Relaxed crystal structures

La2Al2I (P63/mmc), relaxed in PBE:
{"group": "P6_3/mmc", "cell": {"a": 4.399, "c": 17.731}, "sites": [["La", "4e", 0, 0, 0.1191], ["Al", "4f", "1/3", "2/3", 0.5061], ["I", "2c", "1/3", "2/3", 0.25]]}

La5Sn3I (P63/mcm), relaxed in PBE:
{"group": "P6_3/mcm", "cell": {"a": 9.794, "c": 7.133}, "sites": [["La", "4d", "1/3", "2/3", 0], ["La", "6g", 0.2776, 0, 0.25], ["Sn", "6g", 0.6153, 0, 0.25], ["I", "2b", 0, 0, 0]]}

La5Pb3I (P63/mcm), relaxed in PBE:
{"group": "P6_3/mcm", "cell": {"a": 9.884, "c": 7.182}, "sites": [["La", "4d", "1/3", "2/3", 0], ["La", "6g", 0.2761, 0, 0.25], ["Pb", "6g", 0.6156, 0, 0.25], ["I", "2b", 0, 0, 0]]}

La2Zn2I (P63/mmc), relaxed in PBE:
{"group": "P6_3/mmc", "cell": {"a": 4.46, "c": 16.682}, "sites": [["La", "4e", 0, 0, 0.1134], ["Zn", "4f", "1/3", "2/3", 0.5041], ["I", "2c", "1/3", "2/3", 0.25]]}

Ca2La3Pb3I (P63/mcm), relaxed in PBE:
{"group": "P6_3/mcm", "cell": {"a": 9.794, "c": 7.178}, "sites": [["Ca", "4d", "1/3", "2/3", 0], ["La", "6g", 0.2776, 0, 0.25], ["Pb", "6g", 0.6157, 0, 0.25], ["I", "2b", 0, 0, 0]]}

La2Ga2I (P63/mmc), relaxed in PBE:
{"group": "P6_3/mmc", "cell": {"a": 4.308, "c": 17.77}, "sites": [["La", "4e", 0, 0, 0.1187], ["Ga", "4f", "1/3", "2/3", 0.511], ["I", "2c", "1/3", "2/3", 0.25]]}

La2Cu2I (P63/mmc), relaxed in PBE:
{"group": "P6_3/mmc", "cell": {"a": 4.291, "c": 17.524}, "sites": [["La", "4e", 0, 0, 0.1043], ["Cu", "4f", "1/3", "2/3", 0.5007], ["I", "2c", "1/3", "2/3", 0.25]]}

La2Cu2I (R-3m), relaxed in PBE:
{"group": "R-3m", "cell": {"a": 4.301, "c": 26.282}, "sites": [["La", "6c", 0, 0, 0.0693], ["Cu", "6c", 0, 0, 0.3328], ["I", "3b", 0, 0, 0.5]]}

La5Bi3I (P63/mcm), relaxed in PBE:
{"group": "P6_3/mcm", "cell": {"a": 9.906, "c": 6.998}, "sites": [["La", "4d", "1/3", "2/3", 0], ["La", "6g", 0.2805, 0, 0.25], ["Bi", "6g", 0.6182, 0, 0.25], ["I", "2b", 0, 0, 0]]}

La2Be2I (P63/mmc), relaxed in PBE:
{"group": "P6_3/mmc", "cell": {"a": 4.134, "c": 17.332}, "sites": [["La", "4e", 0, 0, 0.1068], ["Be", "4f", "1/3", "2/3", 0.4996], ["I", "2c", "1/3", "2/3", 0.25]]}

LaBe2 (P6/mmm), relaxed in PBE:
{"group": "P6/mmm", "cell": {"a": 4.203, "c": 3.765}, "sites": [["La", "1a", 0, 0, 0], ["Be", "2d", "1/3", "2/3", 0.5]]}
